Relaxed structures: R-3c GaF3(10-14) on Ia-3 Sc2O3(110)

2 cells of GaF3(10-14) on 1 of Sc2O3(110), with [12-3-1] along [1-1-1]; the film is strained by +1.9% and −2.0% in the plane and −0.3% along its normal. The learned potential PET-MAD placed the film on the substrate, for up to three pairs of terminations. DFT then relaxed up to 6 Å on each side of the interface, with the rest of the substrate held and the rest of the film rigid, and the same atoms of each slab alone.

The strained slab of R-3c GaF3(10-14) alone (84 F and 28 Ga atoms), relaxed in r2SCAN+rVV10:
112
Lattice="8.5228 0 0 -2.8409 8.0354 0 0 0 32" pbc="T T F"
F 4.925 3.122 6.877
F 4.068 7.859 6.933
F -0.564 7.249 6.998
F 1.19 3.643 7.054
Ga 7.062 0.671 8.43
Ga 4.237 2.731 8.412
Ga -1.393 6.768 8.438
F 0.388 0.275 8.541
F 5.248 1.139 8.537
F 3.221 4.311 8.532
Ga 1.368 4.648 8.453
F -0.445 5.132 8.514
F 5.73 5.792 9.242
F 2.863 1.765 9.253
F 7.516 2.302 9.254
F 1.812 6.301 9.253
F 5.09 3.302 9.986
F -0.579 7.305 10.033
F 3.966 7.72 10.005
F 1.137 3.717 10.059
Ga 2.604 0.876 10.939
Ga -0.263 2.842 10.942
Ga 5.447 4.891 10.92
Ga 2.573 6.862 10.929
F 4.414 0.403 10.965
F 0.783 1.29 10.969
F -1.264 4.42 10.962
F 3.629 5.316 10.961
F 6.911 1.908 11.859
F 3.033 2.459 11.857
F 1.234 5.923 11.86
F 5.874 6.47 11.857
F 5.169 3.933 12.547
F 0.532 3.414 12.576
F 3.378 7.434 12.561
F -0.516 7.972 12.571
F -0.057 0.54 13.512
Ga 6.658 0.991 13.499
F 4.848 1.442 13.492
Ga 3.814 2.999 13.495
F 2.784 4.558 13.512
Ga 0.976 5.009 13.499
F -0.834 5.459 13.492
Ga -1.868 7.017 13.495
F 2.474 2.052 14.445
F 7.071 2.582 14.445
F 5.315 6.07 14.445
F 1.389 6.6 14.445
F 6.369 0.065 15.124
F 4.606 3.577 15.119
F 0.687 4.083 15.124
F -1.075 7.595 15.119
F 3.991 0.69 16.094
Ga 2.184 1.141 16.08
F 0.374 1.592 16.073
Ga -0.66 3.149 16.076
F 6.832 4.708 16.094
Ga 5.025 5.159 16.08
F 3.215 5.61 16.073
Ga 2.181 7.167 16.076
F 6.523 2.203 17.027
F 2.597 2.733 17.027
F 0.841 6.22 17.027
F 5.438 6.75 17.027
F 1.895 0.216 17.706
F 0.132 3.728 17.701
F 4.736 4.233 17.706
F 2.973 7.745 17.701
F 8.04 0.841 18.676
Ga 6.233 1.292 18.662
F 4.423 1.742 18.655
Ga 3.389 3.3 18.658
F 2.358 4.858 18.676
Ga 0.551 5.309 18.662
F -1.259 5.76 18.655
Ga -2.293 7.317 18.658
F 2.049 2.353 19.608
F 6.646 2.883 19.608
F 4.889 6.37 19.608
F 0.964 6.901 19.608
F 5.969 0.37 20.3
F 4.164 3.846 20.303
F 0.287 4.387 20.3
F -1.518 7.864 20.303
F 3.577 0.99 21.205
Ga 1.756 1.405 21.236
F -0.056 1.881 21.2
Ga -1.057 3.457 21.233
F 6.418 5.008 21.205
Ga 4.597 5.422 21.236
F 2.785 5.898 21.2
Ga 1.784 7.475 21.233
F 6.078 2.596 22.154
F 2.096 2.996 22.169
F 0.396 6.614 22.154
F 4.937 7.014 22.169
F 1.48 0.506 22.914
F -0.302 4.009 22.915
F 4.321 4.523 22.914
F 2.539 8.027 22.915
F 7.641 1.151 23.634
F 3.976 1.991 23.621
F 1.96 5.169 23.634
F -1.705 6.008 23.621
Ga 5.826 1.622 23.743
Ga 0.144 5.64 23.743
Ga 2.944 3.557 23.752
Ga 5.785 7.575 23.752
F 5.975 2.51 25.219
F 0.293 6.528 25.219
F 2.222 3.146 25.267
F 5.063 7.164 25.267

The interface (84 F, 28 Ga, 72 O and 48 Sc atoms), relaxed in r2SCAN+rVV10:
232
Lattice="8.5228 0 0 -2.8409 8.0354 0 0 0 51.84" pbc="T T F"
O 5.066 3.939 6.71
O 7.678 1.97 6.791
O 3.161 1.71 6.943
O 2.603 6.439 6.925
Sc 1.154 2.233 6.963
Sc 7.046 3.997 7.132
Sc 1.405 8.003 7.146
O 0.702 4.106 7.272
Sc 4.493 5.791 7.298
O -1.932 6.009 7.293
Sc 4.391 2.844 8.303
O 0.416 7.025 8.538
O 5.226 0.878 8.596
O 0.933 1.186 8.618
Sc 1.641 5.304 8.613
Sc 7.297 1.265 8.696
O 3.645 4.728 8.842
O 6.461 3.25 8.899
Sc -1.66 7.117 8.945
O 4.749 7.262 8.856
O 0.826 4.019 10.103
Sc 4.036 0.143 10.239
O 3.503 2.229 10.176
O 6.346 5.679 10.386
Sc 1.421 2.01 10.477
Sc 4.25 6.023 10.461
O 2.167 6.352 10.501
O 7.85 1.783 10.702
Sc -1.213 3.865 10.7
O -0.802 8.019 10.772
Sc 1.623 4.879 11.924
O 4.864 0.724 12.013
O 4.864 7.308 12.008
O 3.78 4.787 12.082
Sc 4.059 2.727 12.172
Sc -1.623 6.744 12.172
O 1.902 2.818 12.33
O 6.095 3.15 12.262
O -0.413 5.013 12.335
Sc 6.9 1.148 12.42
O -0.671 7.935 13.589
O 1.902 5.987 13.663
Sc 4.059 6.17 13.663
O -0.413 2.155 13.838
Sc 4.261 0 13.912
Sc -1.421 4.018 13.912
O 6.095 5.88 13.985
O 6.353 0.101 14.234
Sc 1.623 1.865 14.16
O 3.78 2.048 14.16
Sc -1.218 6.888 15.403
O 6.095 3.023 15.488
O 3.78 5.217 15.493
O -0.413 4.885 15.561
Sc 7.305 1.291 15.651
O 1.902 3.248 15.741
Sc 1.623 5.309 15.651
O 0.818 0.727 15.815
O 0.818 7.311 15.81
Sc 4.059 3.157 15.9
Sc 6.9 4.161 17.143
O -2.17 6.255 17.143
O 3.659 8.032 17.069
O 3.512 1.679 17.317
Sc 1.421 2.009 17.391
Sc 4.261 6.027 17.391
O -0.671 2.338 17.465
O 2.17 5.798 17.639
Sc 1.623 7.892 17.639
O 4.864 4.021 17.713
Sc 7.305 0.861 18.882
O 0.939 0.77 19.041
O 2.023 3.291 18.967
O -0.818 4.742 18.972
Sc 4.059 2.727 19.131
Sc -1.623 6.744 19.131
O 0.413 7.168 19.221
O 5.269 0.995 19.294
O 4.743 6.836 19.289
Sc 1.218 5.165 19.379
O 5.01 3.917 20.548
O 7.584 1.969 20.622
Sc 1.218 2.152 20.622
O 2.428 6.173 20.797
Sc 4.261 0 20.87
O 3.254 1.862 20.944
Sc -1.421 4.018 20.87
Sc 4.464 5.883 21.119
O -1.902 6.066 21.119
O 0.671 4.119 21.192
O 0.952 1.194 22.444
Sc 4.462 2.873 22.361
O 0.404 7.07 22.462
O 5.259 0.868 22.552
Sc 7.303 1.279 22.57
Sc 1.621 5.312 22.616
O 4.731 7.269 22.635
O 6.509 3.296 22.712
O 3.625 4.738 22.747
Sc -1.652 7.191 22.803
Sc 4.033 0.132 24.114
O 3.47 2.187 24.073
O 0.863 4.05 24.126
O 6.348 5.709 24.207
Sc 1.409 2.01 24.377
Sc 4.179 6.04 24.365
O 2.112 6.405 24.422
O 7.886 1.789 24.507
Sc -1.241 3.879 24.527
O -0.81 8.022 24.719
O 5.964 3.017 25.656
O 4.872 7.403 25.68
O 3.586 4.761 25.808
Sc 1.605 4.895 25.905
Sc -1.734 6.751 25.894
Sc 4.059 2.837 25.965
Sc 6.859 1.188 26.148
O 4.822 0.774 26.255
O 1.807 2.622 26.321
O -0.585 5.02 26.364
F 1.517 6.43 27.283
F -0.814 2.442 27.471
F -2.238 7.24 27.801
F 3.701 3.045 27.933
Ga 4.59 0.103 28.004
F 5.753 4.796 27.97
F 2.781 0.6 28.075
Ga -0.858 4.271 28.06
F 3.732 7.749 28.053
Ga 1.957 2.345 28.198
F 1.04 4.022 28.3
Ga 4.837 6.316 28.496
F 5.296 1.603 29.063
F 0.598 1.406 29.191
F 3.394 5.388 29.171
F -0.557 5.823 29.16
F 7.221 3.413 29.719
F 1.585 7.325 29.719
F 2.551 2.787 30.008
F 5.502 6.81 30.119
F 4.895 3.936 30.645
Ga 5.95 2.391 30.678
Ga 0.275 6.442 30.75
F 2.13 0 30.79
Ga 0.339 0.472 30.831
F 7.049 0.889 30.758
Ga 3.094 4.382 30.811
F 1.309 4.9 30.829
F 4.635 1.479 31.693
F 0.716 2.052 31.736
F -1.061 5.553 31.741
F 3.569 5.978 31.731
F 6.733 3.05 32.306
F 1.105 7.045 32.35
F 2.903 3.506 32.464
F 5.718 7.579 32.46
F 6.169 0.111 33.339
Ga 4.356 0.567 33.343
Ga 1.515 2.572 33.346
F 0.487 4.129 33.339
Ga -1.326 4.585 33.343
Ga 4.356 6.59 33.346
F 2.543 1.019 33.36
F 5.384 5.036 33.36
F 0.153 1.652 34.293
F 4.802 2.146 34.293
F 2.994 5.67 34.293
F -0.88 6.164 34.293
F 2.292 3.154 34.972
F 6.916 3.645 34.967
F 5.133 7.171 34.972
F 1.234 7.662 34.967
F 1.695 0.261 35.921
Ga -0.118 0.717 35.924
F 6.592 1.169 35.942
Ga 5.564 2.723 35.928
F 4.536 4.279 35.921
Ga 2.723 4.735 35.924
F 0.91 5.187 35.942
Ga -0.118 6.74 35.928
F 4.202 1.803 36.874
F 0.328 2.296 36.875
F -1.48 5.82 36.874
F 3.169 6.314 36.875
F 2.442 3.795 37.548
F 5.283 7.813 37.548
F 6.341 3.304 37.554
F 0.659 7.322 37.554
F 5.744 0.412 38.502
Ga 3.931 0.868 38.506
F 2.118 1.319 38.523
Ga 1.09 2.873 38.51
F 0.062 4.429 38.502
Ga 6.772 4.885 38.506
F 4.959 5.337 38.523
Ga 3.931 6.891 38.51
F -0.272 1.953 39.456
F 4.377 2.447 39.456
F 2.569 5.971 39.456
F -1.305 6.464 39.456
F 1.872 3.429 40.148
F 4.713 7.447 40.148
F 6.515 3.972 40.151
F 0.833 7.99 40.151
F 1.28 0.571 41.048
F 4.121 4.588 41.048
Ga 7.982 0.989 41.081
F 6.171 1.46 41.053
Ga 5.173 3.038 41.084
Ga 2.3 5.006 41.081
F 0.489 5.478 41.053
Ga -0.508 7.056 41.084
F 3.786 2.187 42.017
F -0.191 2.584 42.002
F -1.896 6.205 42.017
F 2.65 6.602 42.002
F 7.713 0.093 42.763
F 5.929 3.599 42.762
F 2.031 4.111 42.763
F 0.247 7.617 42.762
F 5.361 0.75 43.469
F 1.692 1.592 43.482
F -0.321 4.767 43.469
F 4.533 5.61 43.482
Ga 3.54 1.201 43.6
Ga 0.643 3.146 43.59
Ga 6.381 5.219 43.6
Ga 3.484 7.164 43.59
F 3.687 2.019 45.114
F -0.145 2.71 45.067
F -1.995 6.037 45.114
F 2.696 6.728 45.067
